Relaxed surfaces of MnPd (P4/mmm)

Miller indices refer to the conventional cell with roughly a = 2.9 Å, c = 3.6 Å. A slab's termination, or an adsorbate's site, needn't be the most stable one. Unless it was free, the lattice is the bulk crystal's, which may come from another functional.

A (101) slab with O added as an adsorbate (8 Mn, 1 O and 8 Pd atoms), relaxed in RPBE with the first 8 atoms held:
17
Lattice="5.4901 0 0 2.5217 4.8767 0 0 0 21.0744" pbc="T T F"
Mn 2.923 1.779 5.898
Pd 5.644 1.764 5.915
Pd 4.159 4.203 5.915
Mn 6.929 4.218 5.898
Mn 0.444 0.27 8.118
Mn 4.45 2.709 8.118
Pd 3.185 0.268 8.169
Pd 1.7 2.706 8.169
Mn 1.945 1.168 10.431
Pd 4.696 1.188 10.378
Mn 5.937 3.63 10.431
Pd 3.187 3.611 10.462
Pd 6.274 2.148 12.576
Pd 4.671 4.514 12.647
Mn 3.494 2.111 12.759
Mn 7.486 4.572 12.759
O 3.753 0.614 13.844

A (101) slab with CO added as an adsorbate (1 C, 8 Mn, 1 O and 8 Pd atoms, net moment 0.9 μB), relaxed in RPBE with the first 8 atoms held:
18
Lattice="5.4901 0 0 2.5217 4.8767 0 0 0 21.0744" pbc="T T F"
Mn 2.923 1.779 5.898
Pd 5.644 1.764 5.915
Pd 4.159 4.203 5.915
Mn 6.929 4.218 5.898
Mn 0.444 0.27 8.118
Mn 4.45 2.709 8.118
Pd 3.185 0.268 8.169
Pd 1.7 2.706 8.169
Mn 1.917 1.167 10.432
Pd 4.663 1.177 10.426
Pd 3.188 3.602 10.426
Mn 5.926 3.607 10.441
Mn 7.398 4.503 12.633
Mn 3.377 2.056 12.672
Pd 6.15 2.071 12.695
Pd 4.664 4.512 12.696
C 2.243 1.365 14.164
O 1.997 1.215 15.311

A (101) slab (8 Mn and 8 Pd atoms), relaxed in RPBE with the first 8 atoms held:
16
Lattice="5.4901 0 0 2.5217 4.8767 0 0 0 21.0744" pbc="T T F"
Mn 2.923 1.779 5.898
Pd 5.644 1.764 5.915
Pd 4.159 4.203 5.915
Mn 6.929 4.218 5.898
Mn 0.444 0.27 8.118
Mn 4.45 2.709 8.118
Pd 3.185 0.268 8.169
Pd 1.7 2.706 8.169
Pd 4.682 1.179 10.405
Pd 3.198 3.618 10.405
Mn 1.934 1.177 10.461
Mn 5.94 3.615 10.461
Mn 3.465 2.109 12.68
Pd 6.234 2.124 12.664
Mn 7.471 4.547 12.68
Pd 4.75 4.562 12.664
